Relaxed point defects in SnZnIn2O6 (Ibca)

Each is one defect in a periodic cell, named by the atoms that it adds and removes. Nearby atoms may have rearranged, and its site needn't be the most stable one. Unless it was free, the lattice is the bulk crystal's, which may come from another functional.

O in place of one Sn atom (In16O49Sn7Zn8, charge -1, atomic moments summing to 0.9 μB), loosely relaxed in r2SCAN:
80
Lattice="0 -9.9573 0 0 0 9.9645 -9.9846 0 0" pbc="T T T"
In -2.495 -9.573 0.007
In -7.452 -0.333 0.023
In -0.011 -2.445 0.329
In -5.026 -7.441 0.395
O -6.309 -8.937 0.976
O -3.311 -6.131 1.14
O -8.471 -3.817 1.128
O -3.833 -3.355 1.138
O -1.579 -1.135 1.15
O -1.041 -8.306 1.208
O -6.181 -1.736 1.167
O -8.827 -6.452 1.413
O -6.007 -5.852 1.396
O -3.704 -8.793 1.607
O -1.209 -3.811 1.586
O -8.819 -1.156 1.612
Zn -5.324 -9.832 2.463
Sn -2.474 -7.421 2.479
O -7.989 -6.945 2.458
Zn -4.641 -4.971 2.485
Zn -9.8 -4.833 2.528
Sn -7.509 -2.547 2.469
Sn -2.539 -2.454 2.46
Zn -0.326 -0.064 2.505
O -3.871 -1.117 3.306
O -1.12 -6.091 3.415
O -6.204 -3.944 3.377
O -8.392 -6.303 3.615
O -9.051 -9.14 3.664
O -1.732 -8.746 3.838
O -3.84 -6.521 3.781
O -3.427 -3.784 3.798
O -8.898 -3.511 3.807
O -1.192 -1.625 3.798
O -5.882 -8.684 3.935
O -6.696 -1.344 3.876
In -0.075 -7.625 4.649
In -5.025 -2.475 4.577
In -7.459 -9.602 4.923
In -2.508 -5.292 4.98
In -7.451 -4.618 4.984
In -2.566 -0.335 4.95
In -4.988 -7.503 5.315
In -9.98 -2.451 5.341
O -6.666 -6.191 6.046
O -1.577 -3.784 6.125
O -3.856 -1.604 6.127
O -8.4 -1.159 6.14
O -3.397 -8.787 6.187
O -1.143 -6.565 6.16
O -6.112 -3.396 6.167
O -8.846 -8.305 6.258
O -3.845 -6.091 6.57
O -8.807 -3.861 6.598
O -1.176 -1.093 6.582
O -6.16 -8.802 6.695
Sn -2.504 -2.456 7.443
Sn -7.47 -2.449 7.445
Zn -9.64 -9.942 7.466
Zn -4.668 -9.887 7.515
Sn -7.474 -7.465 7.508
Sn -2.503 -7.447 7.47
Zn -5.323 -4.976 7.452
Zn -0.315 -4.962 7.477
O -1.174 -8.838 8.343
O -3.815 -3.841 8.304
O -6.141 -1.114 8.312
O -8.812 -6.055 8.499
O -6.103 -6.512 8.69
O -3.823 -8.289 8.8
O -1.559 -6.128 8.776
O -6.572 -3.755 8.761
O -1.148 -3.347 8.758
O -8.822 -1.56 8.767
O -3.393 -1.145 8.793
O -8.41 -8.744 8.875
In -0.003 -7.493 9.581
In -4.988 -2.465 9.571
In -2.51 -4.617 9.92
In -7.403 -5.243 9.954

O in place of one Sn atom (In16O49Sn7Zn8, charge -3, atomic moments summing to 0.8 μB), loosely relaxed in r2SCAN:
80
Lattice="0 -9.9573 0 0 0 9.9645 -9.9846 0 0" pbc="T T T"
In -7.5 -5.334 0.046
In -7.464 -0.292 0.036
In -0.007 -2.441 0.314
In -5.032 -7.412 0.4
O -6.306 -8.918 1.017
O -9.072 -6.266 1.098
O -3.237 -6.162 1.122
O -8.418 -3.698 1.052
O -3.82 -3.366 1.103
O -1.603 -1.182 1.117
O -1.059 -8.41 1.218
O -6.158 -1.704 1.185
O -5.92 -5.769 1.309
O -3.709 -8.807 1.587
O -1.197 -3.828 1.567
O -8.825 -1.105 1.586
Zn -5.264 -9.884 2.389
Zn -9.758 -4.986 2.36
Sn -7.539 -2.547 2.449
Sn -2.524 -2.507 2.444
Sn -2.455 -7.451 2.461
Zn -4.654 -4.976 2.484
Zn -0.342 -0.058 2.469
O -3.874 -1.195 3.257
O -1.106 -6.124 3.409
O -6.216 -3.94 3.376
O -9.112 -9.279 3.743
O -7.264 -7.125 3.728
O -8.946 -3.558 3.743
O -3.851 -6.551 3.755
O -3.428 -3.826 3.781
O -1.227 -1.633 3.787
O -1.776 -8.755 3.854
O -6.794 -1.414 3.905
O -8.339 -6.349 3.962
O -5.536 -9.074 4.128
In -5.061 -2.479 4.549
In -0.067 -7.672 4.63
In -7.425 -9.601 4.895
In -2.637 -0.338 4.919
In -2.496 -5.326 4.958
In -7.48 -4.595 4.998
In -4.991 -7.498 5.306
In -9.969 -2.419 5.295
O -1.153 -6.608 6.127
O -6.565 -6.124 6.102
O -1.58 -3.796 6.101
O -3.87 -1.635 6.095
O -3.395 -8.814 6.225
O -8.823 -8.334 6.237
O -6.136 -3.354 6.165
O -8.399 -1.138 6.155
O -3.825 -6.103 6.561
O -8.833 -3.81 6.564
O -1.189 -1.091 6.565
O -6.175 -8.778 6.699
Zn -0.323 -4.982 7.416
Sn -2.51 -2.462 7.42
Zn -9.632 -9.898 7.456
Zn -4.698 -9.875 7.516
Sn -2.497 -7.459 7.469
Sn -7.493 -7.437 7.492
Zn -5.35 -4.999 7.47
Sn -7.493 -2.448 7.461
O -8.823 -6.058 8.266
O -3.832 -3.85 8.28
O -6.152 -1.113 8.332
O -1.154 -8.813 8.36
O -6.132 -6.544 8.712
O -1.576 -6.114 8.732
O -1.156 -3.337 8.737
O -3.824 -8.288 8.81
O -6.624 -3.792 8.762
O -8.836 -1.531 8.762
O -3.415 -1.155 8.769
O -8.409 -8.721 8.88
In -9.969 -7.415 9.633
In -5.03 -2.514 9.566
In -2.495 -4.626 9.902
In -2.489 -9.587 9.952

O in place of one Sn atom (In16O49Sn7Zn8, charge +1, atomic moments summing to 2.7 μB), loosely relaxed in r2SCAN:
80
Lattice="0 -9.9573 0 0 0 9.9645 -9.9846 0 0" pbc="T T T"
In -7.493 -5.328 0.01
In -7.465 -0.329 0.002
In -0.011 -2.476 0.337
In -5.004 -7.434 0.383
O -6.3 -8.956 1.122
O -9.071 -6.241 1.099
O -8.392 -3.699 1.109
O -1.125 -8.371 1.193
O -3.334 -6.181 1.165
O -3.832 -3.381 1.15
O -6.126 -1.667 1.175
O -1.556 -1.159 1.182
O -5.999 -5.862 1.423
O -3.789 -8.877 1.613
O -1.19 -3.849 1.597
O -8.809 -1.116 1.64
Zn -5.203 -0.172 2.26
Zn -9.72 -4.97 2.416
Sn -2.474 -7.468 2.486
Zn -4.651 -4.916 2.462
Sn -7.496 -2.49 2.513
Sn -2.501 -2.521 2.477
Zn -0.361 -0.072 2.499
O -7.338 -7.125 3.063
O -3.848 -1.146 3.309
O -1.113 -6.132 3.41
O -6.185 -3.837 3.393
O -9.069 -9.19 3.639
O -1.704 -8.828 3.792
O -6.549 -7.934 3.833
O -3.87 -6.63 3.794
O -8.25 -6.352 3.838
O -3.436 -3.844 3.8
O -8.859 -3.501 3.784
O -1.195 -1.667 3.817
O -6.52 -1.09 3.768
In -0.061 -7.629 4.622
In -4.992 -2.478 4.62
In -7.565 -9.674 4.977
In -2.486 -5.337 4.98
In -7.455 -4.615 5.022
In -2.502 -0.363 5.003
In -0.011 -2.522 5.347
In -4.964 -7.417 5.398
O -1.146 -6.628 6.138
O -6.562 -6.13 6.141
O -1.584 -3.824 6.131
O -3.837 -1.604 6.149
O -8.405 -1.239 6.133
O -3.414 -8.789 6.156
O -8.852 -8.386 6.239
O -6.13 -3.347 6.169
O -6.158 -8.85 6.471
O -3.8 -6.083 6.609
O -8.809 -3.877 6.595
O -1.163 -1.123 6.605
Zn -4.663 -9.952 7.478
Sn -7.484 -7.469 7.47
Sn -2.486 -7.478 7.48
Zn -5.325 -4.985 7.489
Zn -0.314 -5.005 7.459
Sn -7.495 -2.494 7.486
Sn -2.486 -2.502 7.462
Zn -9.655 -0.004 7.49
O -8.801 -6.103 8.292
O -3.816 -3.874 8.321
O -6.156 -1.113 8.333
O -1.14 -8.838 8.358
O -6.126 -6.604 8.738
O -3.835 -8.357 8.792
O -1.583 -6.15 8.768
O -6.588 -3.813 8.788
O -1.138 -3.38 8.768
O -8.838 -1.549 8.781
O -3.391 -1.194 8.807
O -8.351 -8.731 8.891
In -9.98 -7.426 9.611
In -4.991 -2.523 9.554
In -2.465 -9.621 9.933
In -2.484 -4.658 9.937

O in place of one In atom (In15O49Sn8Zn8, charge +1, atomic moments summing to 1.7 μB), loosely relaxed in r2SCAN:
80
Lattice="0 -9.9573 0 0 0 9.9645 -9.9846 0 0" pbc="T T T"
In -5.051 -7.411 0.335
In -0.059 -2.439 0.31
O -8.217 -3.759 0.903
O -6.589 -8.77 1.139
O -1.129 -8.34 1.177
O -3.42 -6.139 1.163
O -3.8 -3.382 1.194
O -6.102 -1.567 1.209
O -1.591 -1.156 1.16
O -8.899 -6.544 1.291
O -3.829 -8.819 1.595
O -1.081 -3.854 1.598
O -8.803 -1.212 1.613
O -6.09 -6.153 1.778
Zn -5.277 -9.915 2.505
Sn -7.512 -7.478 2.487
Sn -2.505 -7.481 2.479
Zn -9.69 -5.085 2.495
Zn -4.645 -5.009 2.54
Sn -7.417 -2.455 2.533
Sn -2.474 -2.497 2.5
Zn -0.328 -0.003 2.48
O -8.817 -8.89 3.347
O -1.195 -6.121 3.374
O -6.139 -3.87 3.394
O -3.813 -1.138 3.371
O -8.824 -3.446 3.686
O -1.592 -8.803 3.808
O -6.132 -8.405 3.788
O -3.851 -6.596 3.798
O -3.398 -3.826 3.821
O -1.132 -1.613 3.791
O -8.417 -6.204 3.874
O -6.548 -1.207 3.888
In -0.004 -7.518 4.615
In -4.975 -2.521 4.658
In -7.484 -9.618 4.98
In -2.492 -5.345 4.979
In -7.485 -4.688 4.98
In -2.491 -0.348 4.98
In -4.977 -7.517 5.343
In -0.01 -2.52 5.303
O -6.549 -6.205 6.086
O -1.589 -3.825 6.139
O -8.425 -1.202 6.078
O -3.39 -8.802 6.15
O -8.835 -8.402 6.171
O -1.131 -6.594 6.158
O -3.853 -1.613 6.168
O -6.146 -3.449 6.275
O -6.149 -8.89 6.611
O -3.786 -6.12 6.584
O -8.831 -3.869 6.566
O -1.171 -1.138 6.59
Zn -0.339 -5.009 7.42
Sn -7.553 -2.455 7.428
Zn -9.688 -9.918 7.45
Sn -7.454 -7.479 7.474
Sn -2.476 -7.481 7.478
Zn -5.278 -5.085 7.468
Sn -2.511 -2.495 7.461
Zn -4.656 -0.003 7.479
O -8.874 -6.149 8.185
O -6.166 -1.213 8.35
O -1.152 -8.822 8.361
O -3.902 -3.853 8.361
O -6.071 -6.545 8.671
O -8.38 -8.77 8.819
O -3.849 -8.336 8.781
O -1.56 -6.137 8.794
O -1.188 -3.379 8.769
O -8.865 -1.569 8.755
O -3.396 -1.156 8.8
O -6.751 -3.762 9.053
In -9.916 -7.412 9.624
In -4.925 -2.44 9.651
In -2.491 -9.58 9.96
In -2.493 -4.654 9.962
O -7.487 -4.579 9.96
In -7.485 -0.339 9.963

O in place of one In atom (In15O49Sn8Zn8, charge -1), loosely relaxed in r2SCAN:
80
Lattice="0 -9.9573 0 0 0 9.9645 -9.9846 0 0" pbc="T T T"
O -7.48 -4.534 0.002
In -0.037 -2.456 0.317
In -5.07 -7.375 0.353
O -8.227 -3.699 0.924
O -6.589 -8.791 1.141
O -1.13 -8.36 1.161
O -3.372 -6.144 1.166
O -3.806 -3.381 1.192
O -6.096 -1.563 1.208
O -1.589 -1.17 1.156
O -8.927 -6.556 1.292
O -3.823 -8.826 1.603
O -1.094 -3.855 1.603
O -8.806 -1.187 1.618
O -6.024 -6.221 1.851
Zn -5.297 -9.893 2.503
Zn -0.308 -9.933 2.46
Sn -2.49 -7.487 2.472
Sn -7.498 -7.43 2.451
Zn -9.672 -5.104 2.46
Zn -4.655 -5.039 2.544
Sn -7.42 -2.468 2.516
Sn -2.478 -2.5 2.496
O -8.803 -8.869 3.339
O -1.183 -6.121 3.37
O -6.146 -3.854 3.408
O -3.816 -1.136 3.371
O -8.835 -3.432 3.689
O -1.575 -8.817 3.802
O -6.136 -8.421 3.8
O -3.803 -6.64 3.831
O -3.395 -3.826 3.826
O -1.137 -1.616 3.794
O -8.418 -6.191 3.885
O -6.558 -1.206 3.88
In -9.972 -7.513 4.616
In -4.984 -2.518 4.653
In -7.485 -9.606 4.98
In -2.492 -5.362 4.979
In -7.485 -4.677 4.98
In -2.491 -0.343 4.98
In -4.996 -7.512 5.343
In -0.001 -2.516 5.307
O -1.18 -6.64 6.129
O -6.551 -6.191 6.073
O -1.588 -3.827 6.133
O -8.412 -1.204 6.083
O -3.408 -8.817 6.156
O -8.833 -8.418 6.16
O -3.845 -1.617 6.164
O -6.134 -3.435 6.274
O -6.165 -8.87 6.619
O -3.8 -6.122 6.589
O -8.824 -3.854 6.552
O -1.167 -1.136 6.591
Zn -0.332 -5.042 7.415
Sn -7.55 -2.469 7.445
Zn -9.668 -9.892 7.455
Zn -4.675 -9.935 7.497
Sn -2.493 -7.488 7.488
Sn -7.469 -7.428 7.509
Zn -5.293 -5.107 7.499
Sn -2.506 -2.5 7.463
O -8.944 -6.219 8.111
O -6.162 -1.188 8.341
O -1.159 -8.829 8.356
O -3.89 -3.853 8.353
O -6.039 -6.558 8.668
O -8.378 -8.789 8.82
O -3.853 -8.362 8.798
O -1.613 -6.145 8.795
O -1.178 -3.382 8.768
O -8.871 -1.563 8.753
O -3.395 -1.17 8.803
O -6.741 -3.7 9.037
In -9.898 -7.374 9.606
In -4.947 -2.457 9.642
In -2.492 -9.585 9.962
In -2.493 -4.653 9.962
In -7.484 -0.337 9.962

O in place of one In atom (In15O49Sn8Zn8, charge -3), loosely relaxed in r2SCAN:
80
Lattice="0 -9.9573 0 0 0 9.9645 -9.9846 0 0" pbc="T T T"
In -2.533 -9.605 0.024
In -7.487 -5.292 0.024
In -2.476 -4.636 0.036
In -4.99 -7.44 0.369
In -0.014 -2.469 0.372
O -6.586 -8.732 1.084
O -1.165 -8.335 1.137
O -8.847 -6.57 1.116
O -8.381 -3.753 1.128
O -3.431 -6.142 1.155
O -3.839 -3.363 1.182
O -6.142 -1.559 1.163
O -1.612 -1.165 1.167
O -3.852 -8.818 1.592
O -6.151 -6.072 1.591
O -1.147 -3.821 1.615
O -8.842 -1.112 1.57
Zn -5.331 -9.9 2.505
Zn -0.337 -9.818 2.548
Sn -7.543 -7.445 2.495
Sn -2.456 -7.446 2.517
Zn -4.662 -4.993 2.523
Sn -2.486 -2.488 2.519
Sn -7.505 -2.447 2.482
Zn -9.683 -5.06 2.551
O -8.693 -8.938 3.156
O -1.288 -5.974 3.232
O -6.143 -3.799 3.325
O -3.835 -1.125 3.349
O -8.265 -5.975 3.625
O -1.735 -8.892 3.675
O -6.136 -8.35 3.778
O -3.886 -6.571 3.795
O -3.402 -3.811 3.847
O -8.828 -3.309 3.804
O -1.155 -1.633 3.839
O -6.576 -1.135 3.799
In -4.995 -2.464 4.592
In -7.668 -9.561 4.896
In -2.392 -5.402 4.946
In -7.495 -4.644 4.944
In -2.454 -0.297 4.992
In -5.017 -7.469 5.336
In -9.972 -2.493 5.373
O -9.533 -8.918 5.907
O -8.694 -7.689 5.865
O -6.529 -6.096 6.14
O -1.591 -3.798 6.128
O -6.113 -3.386 6.149
O -8.304 -1.275 6.08
O -3.459 -8.798 6.157
O -3.847 -1.59 6.157
O -1.19 -6.545 6.251
O -6.249 -8.842 6.573
O -3.851 -6.104 6.595
O -8.804 -3.89 6.607
O -1.184 -1.161 6.637
Zn -4.701 -9.936 7.449
Zn -0.327 -5.087 7.375
Zn -5.294 -4.963 7.436
Sn -2.491 -7.458 7.455
Sn -7.477 -7.392 7.468
Sn -7.471 -2.499 7.453
Sn -2.512 -2.513 7.464
Zn -9.73 -0.053 7.546
O -6.165 -1.106 8.344
O -1.221 -8.864 8.388
O -8.807 -6.05 8.38
O -3.831 -3.863 8.356
O -8.425 -8.765 8.72
O -3.88 -8.354 8.761
O -6.132 -6.54 8.776
O -6.568 -3.782 8.804
O -1.165 -3.363 8.792
O -8.846 -1.581 8.753
O -3.421 -1.178 8.803
O -1.609 -6.161 8.868
In -0.021 -7.454 9.574
In -4.992 -2.473 9.605
In -7.509 -0.302 9.956

O in place of one In atom (In15O49Sn8Zn8, charge -5), loosely relaxed in r2SCAN:
80
Lattice="0 -9.9573 0 0 0 9.9645 -9.9846 0 0" pbc="T T T"
In -2.467 -9.584 0
In -2.487 -4.599 0.007
O -7.731 -7.483 0.132
In -5.142 -7.438 0.39
In -9.911 -2.516 0.38
O -1.11 -8.402 1.14
O -6.197 -1.709 1.104
O -1.577 -1.174 1.144
O -3.373 -6.098 1.163
O -8.447 -3.759 1.229
O -3.852 -3.331 1.173
O -6.333 -9.02 1.293
O -9.478 -6.456 1.547
O -1.228 -3.804 1.643
O -8.815 -1.026 1.608
O -3.717 -8.756 1.651
O -6.02 -6.226 1.869
Sn -7.675 -7.323 2.157
Zn -0.28 -9.859 2.418
Sn -7.482 -2.493 2.439
Sn -2.42 -7.383 2.459
Zn -4.673 -4.999 2.526
Zn -9.646 -4.829 2.495
Sn -2.508 -2.44 2.478
Zn -5.231 -9.807 2.633
O -8.769 -8.75 3.247
O -6.146 -3.839 3.362
O -3.81 -1.059 3.371
O -1.228 -5.984 3.468
O -1.532 -8.733 3.813
O -3.815 -6.566 3.824
O -8.344 -6.114 3.843
O -3.414 -3.741 3.836
O -8.823 -3.324 3.844
O -1.16 -1.574 3.819
O -6.595 -1.178 3.8
O -6.07 -8.395 3.861
In -9.923 -7.363 4.568
In -5.013 -2.441 4.595
In -7.472 -9.542 4.937
In -2.53 -5.285 5.019
In -7.469 -4.629 4.99
In -2.477 -0.269 4.978
In -5.032 -7.414 5.369
In -9.957 -2.451 5.366
O -8.852 -8.369 6.033
O -6.591 -6.132 6.148
O -1.583 -3.75 6.139
O -6.148 -3.32 6.109
O -3.809 -1.578 6.139
O -8.359 -1.176 6.1
O -3.395 -8.75 6.161
O -1.178 -6.569 6.152
O -6.153 -8.807 6.634
O -3.812 -6.055 6.598
O -8.821 -3.833 6.595
O -1.163 -1.072 6.595
Zn -9.691 -9.841 7.293
Zn -0.317 -4.988 7.442
Zn -4.671 -9.872 7.532
Sn -2.492 -7.423 7.515
Sn -7.472 -2.485 7.502
Sn -2.489 -2.455 7.489
Zn -5.402 -4.992 7.571
Sn -7.418 -7.447 7.677
O -8.971 -6.254 8.038
O -1.155 -8.764 8.344
O -3.777 -3.848 8.321
O -6.118 -1.064 8.33
O -8.405 -9.072 8.466
O -5.777 -6.639 8.56
O -6.54 -3.792 8.72
O -3.822 -8.382 8.826
O -1.604 -6.096 8.811
O -1.135 -3.334 8.787
O -8.779 -1.681 8.82
O -3.387 -1.172 8.82
In -9.81 -7.347 9.645
In -5.056 -2.547 9.563
In -7.467 -0.235 9.956

O in place of one In atom (In15O49Sn8Zn8, charge -2, atomic moments summing to 0.9 μB), loosely relaxed in r2SCAN:
80
Lattice="0 -9.9573 0 0 0 9.9645 -9.9846 0 0" pbc="T T T"
In -2.533 -9.621 0.032
In -7.48 -5.288 0.021
In -2.483 -4.645 0.028
In -4.985 -7.448 0.387
In -0.017 -2.482 0.379
O -6.603 -8.735 1.084
O -1.143 -8.356 1.143
O -8.834 -6.588 1.103
O -3.414 -6.159 1.15
O -8.397 -3.783 1.154
O -3.849 -3.38 1.173
O -6.142 -1.559 1.163
O -1.613 -1.188 1.151
O -3.843 -8.831 1.595
O -6.157 -6.085 1.594
O -1.15 -3.842 1.606
O -8.833 -1.119 1.58
Zn -5.306 -9.933 2.48
Sn -7.547 -7.455 2.497
Sn -2.434 -7.455 2.511
Zn -9.667 -5.073 2.531
Zn -4.656 -5.013 2.508
Sn -7.493 -2.466 2.475
Sn -2.485 -2.505 2.499
Zn -0.324 -9.835 2.562
O -8.685 -8.955 3.231
O -1.254 -5.997 3.238
O -6.136 -3.829 3.322
O -3.839 -1.148 3.332
O -1.723 -8.896 3.684
O -8.276 -6.002 3.656
O -6.093 -8.359 3.755
O -3.862 -6.571 3.785
O -3.382 -3.823 3.838
O -8.808 -3.282 3.826
O -1.161 -1.628 3.819
O -6.558 -1.186 3.819
In -4.97 -2.507 4.585
In -7.525 -9.594 4.86
In -2.366 -5.409 4.928
In -7.5 -4.633 4.945
In -2.497 -0.313 4.96
In -4.981 -7.453 5.321
In -0.013 -2.47 5.357
O -8.648 -7.892 5.84
O -9.856 -8.514 6.057
O -6.533 -6.104 6.136
O -1.584 -3.819 6.129
O -6.155 -3.343 6.144
O -3.853 -1.603 6.148
O -3.445 -8.797 6.156
O -8.432 -1.06 6.155
O -1.147 -6.579 6.258
O -6.219 -8.816 6.561
O -3.821 -6.091 6.583
O -8.812 -3.811 6.604
O -1.21 -1.148 6.62
Zn -5.296 -4.952 7.431
Zn -0.339 -5.025 7.417
Zn -4.678 -9.936 7.458
Sn -2.503 -7.462 7.47
Sn -7.427 -7.391 7.498
Sn -2.52 -2.519 7.458
Sn -7.49 -2.444 7.451
Zn -9.771 -0.078 7.558
O -8.798 -6.067 8.335
O -3.839 -3.869 8.345
O -6.175 -1.082 8.333
O -1.237 -8.876 8.401
O -8.43 -8.779 8.669
O -3.887 -8.357 8.766
O -6.102 -6.519 8.782
O -6.593 -3.76 8.797
O -1.158 -3.382 8.775
O -8.858 -1.583 8.773
O -3.428 -1.183 8.794
O -1.595 -6.164 8.853
In -0.016 -7.468 9.565
In -4.999 -2.476 9.596
In -7.519 -0.301 9.958

O in place of one In atom (In15O49Sn8Zn8, charge -4, atomic moments summing to 0.9 μB), loosely relaxed in r2SCAN:
80
Lattice="0 -9.9573 0 0 0 9.9645 -9.9846 0 0" pbc="T T T"
In -2.463 -4.598 0.011
O -7.973 -7.391 0.449
In -5.078 -7.401 0.379
In -9.913 -2.49 0.368
O -1.124 -8.402 1.142
O -6.136 -1.665 1.132
O -1.57 -1.165 1.144
O -6.332 -8.953 1.164
O -3.347 -6.114 1.151
O -8.438 -3.72 1.204
O -3.847 -3.346 1.176
O -3.728 -8.772 1.646
O -9.534 -6.406 1.559
O -1.219 -3.791 1.64
O -8.788 -1.006 1.593
O -5.977 -6.219 1.873
Zn -0.282 -9.866 2.412
Sn -7.549 -7.371 2.381
Sn -7.471 -2.481 2.429
Zn -5.261 -9.879 2.504
Sn -2.422 -7.402 2.465
Zn -4.654 -4.971 2.504
Zn -9.634 -4.774 2.497
Sn -2.505 -2.44 2.478
O -8.8 -8.775 3.304
O -6.15 -3.824 3.353
O -3.814 -1.062 3.358
O -1.213 -5.994 3.454
O -1.535 -8.741 3.816
O -6.152 -8.356 3.78
O -3.8 -6.584 3.826
O -3.413 -3.757 3.828
O -8.822 -3.319 3.834
O -1.154 -1.579 3.818
O -6.578 -1.161 3.779
O -8.352 -6.12 3.872
In -9.948 -7.381 4.589
In -4.998 -2.441 4.59
In -7.482 -9.583 4.931
In -2.532 -5.289 5.021
In -7.458 -4.602 4.981
In -2.466 -0.285 4.979
In -5.019 -7.438 5.322
In -9.961 -2.452 5.371
O -3.397 -8.762 6.144
O -8.825 -8.362 6.067
O -1.186 -6.579 6.147
O -6.569 -6.133 6.106
O -1.573 -3.769 6.146
O -6.144 -3.309 6.097
O -3.8 -1.584 6.136
O -8.364 -1.172 6.114
O -6.144 -8.837 6.544
O -3.833 -6.077 6.609
O -8.81 -3.83 6.595
O -1.151 -1.08 6.612
Zn -9.633 -9.89 7.405
Zn -4.671 -9.881 7.503
Sn -7.471 -7.443 7.504
Sn -2.495 -7.44 7.496
Zn -0.306 -4.983 7.452
Sn -7.456 -2.494 7.493
Sn -2.483 -2.464 7.487
Zn -5.402 -5.053 7.622
O -8.974 -6.256 8.062
O -1.143 -8.785 8.342
O -3.767 -3.865 8.332
O -6.118 -1.069 8.318
O -8.343 -8.951 8.57
O -5.93 -6.711 8.592
O -6.522 -3.789 8.722
O -3.817 -8.369 8.809
O -1.616 -6.104 8.796
O -1.119 -3.336 8.787
O -8.799 -1.621 8.779
O -3.39 -1.175 8.812
In -9.9 -7.35 9.623
In -5.034 -2.547 9.558
In -7.444 -0.279 9.938
In -2.479 -9.593 9.961

Zn in place of one O atom (In16O47Sn8Zn9, charge +2), loosely relaxed in r2SCAN:
80
Lattice="0 -9.9573 0 0 0 9.9645 -9.9846 0 0" pbc="T T T"
In -4.996 -7.435 0.297
In -0.015 -2.482 0.348
O -6.184 -1.669 1.13
O -6.564 -8.792 1.22
O -1.153 -8.386 1.168
O -8.915 -6.527 1.167
O -3.42 -6.15 1.182
O -8.426 -3.796 1.157
O -3.86 -3.373 1.173
O -1.602 -1.188 1.171
O -1.181 -3.876 1.609
O -8.827 -1.106 1.624
O -6.167 -6.133 1.654
O -3.907 -8.777 1.761
Zn -5.255 -0.394 2.298
Sn -7.66 -7.434 2.441
Zn -4.7 -4.876 2.422
Sn -2.394 -7.429 2.467
Zn -9.699 -4.922 2.524
Sn -7.541 -2.494 2.497
Sn -2.476 -2.536 2.503
Zn -0.341 -0.057 2.522
Zn -5.229 -8.013 3.116
O -3.799 -1.181 3.349
O -8.776 -8.857 3.412
O -1.186 -6.072 3.404
O -6.196 -3.832 3.359
O -1.552 -8.788 3.813
O -3.872 -6.714 3.818
O -8.457 -6.15 3.844
O -3.444 -3.877 3.805
O -8.863 -3.385 3.805
O -1.151 -1.613 3.807
O -6.542 -1.106 3.774
In -4.991 -2.515 4.632
In -0.018 -7.476 4.672
In -7.491 -9.645 5.015
In -2.513 -5.32 5.018
In -7.508 -4.641 4.991
In -2.491 -0.332 4.985
In -0.014 -2.497 5.364
In -4.99 -7.447 5.593
O -1.597 -3.802 6.135
O -8.399 -1.199 6.116
O -3.395 -8.796 6.199
O -8.854 -8.389 6.193
O -1.163 -6.577 6.188
O -6.614 -6.159 6.167
O -6.147 -3.39 6.163
O -3.845 -1.598 6.152
O -6.2 -8.867 6.607
O -8.825 -3.862 6.606
O -1.175 -1.116 6.603
O -3.81 -6.083 6.663
Sn -7.54 -7.459 7.497
Sn -2.468 -7.484 7.51
Zn -0.335 -4.964 7.477
Zn -5.34 -4.934 7.484
Sn -7.506 -2.488 7.467
Sn -2.493 -2.492 7.468
Zn -4.658 -0.058 7.474
Zn -9.671 -0.024 7.478
O -8.843 -6.084 8.349
O -3.823 -3.865 8.329
O -6.174 -1.118 8.338
O -1.156 -8.862 8.353
O -3.829 -8.39 8.828
O -6.164 -6.553 8.778
O -1.599 -6.169 8.833
O -6.592 -3.798 8.795
O -1.149 -3.393 8.774
O -8.858 -1.575 8.767
O -3.414 -1.188 8.806
O -8.392 -8.749 8.861
In -0.021 -7.467 9.577
In -4.994 -2.513 9.55
In -2.468 -9.657 9.946
In -7.53 -5.282 9.938
In -2.51 -4.638 9.95
In -7.505 -0.34 9.952

Zn in place of one O atom (In16O47Sn8Zn9, charge +4), loosely relaxed in r2SCAN:
80
Lattice="0 -9.9573 0 0 0 9.9645 -9.9846 0 0" pbc="T T T"
In -4.913 -7.555 0.238
In -0.014 -2.43 0.292
O -8.323 -3.787 1.042
O -6.448 -8.785 1.125
O -8.321 -6.635 1.121
O -1.073 -8.238 1.203
O -3.603 -6.117 1.173
O -3.849 -3.345 1.162
O -6.071 -1.548 1.164
O -1.538 -1.112 1.159
O -1.238 -3.775 1.541
O -3.747 -8.834 1.559
O -8.773 -1.113 1.571
Zn -7.859 -5.154 2.373
Sn -7.443 -2.403 2.429
Sn -2.54 -2.397 2.44
Zn -5.187 -0.02 2.436
Sn -7.566 -7.91 2.536
Sn -2.517 -7.471 2.496
Zn -4.49 -4.883 2.518
Zn -0.377 -0.067 2.504
Zn -0.261 -4.563 2.913
O -6.282 -4.16 3.075
O -1.184 -6.108 3.431
O -3.807 -1.084 3.377
O -8.87 -9.062 3.462
O -1.583 -8.787 3.792
O -6.086 -8.511 3.785
O -3.883 -6.556 3.782
O -3.409 -3.769 3.819
O -8.815 -3.512 3.76
O -1.125 -1.665 3.783
O -8.236 -6.376 3.851
O -6.547 -1.324 3.868
In -0.028 -7.555 4.677
In -4.92 -2.478 4.656
In -2.442 -0.34 4.999
In -7.404 -9.72 5.072
In -2.559 -5.322 5.055
In -7.496 -4.729 5.13
In -4.957 -7.509 5.354
In -9.971 -2.498 5.378
O -3.352 -8.772 6.106
O -1.566 -3.807 6.116
O -6.109 -3.426 6.07
O -8.393 -1.229 6.108
O -8.791 -8.419 6.174
O -1.121 -6.562 6.171
O -6.528 -6.206 6.211
O -3.805 -1.581 6.178
O -6.108 -8.872 6.611
O -3.806 -6.128 6.621
O -8.787 -3.879 6.624
O -1.131 -1.118 6.597
Zn -5.233 -4.974 7.446
Zn -0.383 -4.978 7.45
Sn -7.433 -2.457 7.412
Zn -4.582 -0.017 7.449
Sn -7.445 -7.547 7.482
Sn -2.443 -7.489 7.456
Sn -2.451 -2.479 7.469
Zn -9.652 -0.009 7.471
O -8.869 -6.154 8.247
O -1.108 -8.835 8.342
O -3.794 -3.845 8.307
O -6.114 -1.107 8.29
O -3.795 -8.408 8.716
O -6.495 -3.75 8.706
O -8.796 -1.594 8.737
O -1.115 -3.414 8.761
O -3.334 -1.179 8.814
O -8.35 -8.763 8.86
O -6.138 -6.542 8.871
O -1.596 -6.184 8.855
In -4.933 -2.444 9.549
In -9.946 -7.467 9.589
In -7.622 -5.19 9.557
In -2.406 -9.597 9.919
In -2.544 -4.646 9.907
In -7.424 -0.361 9.884
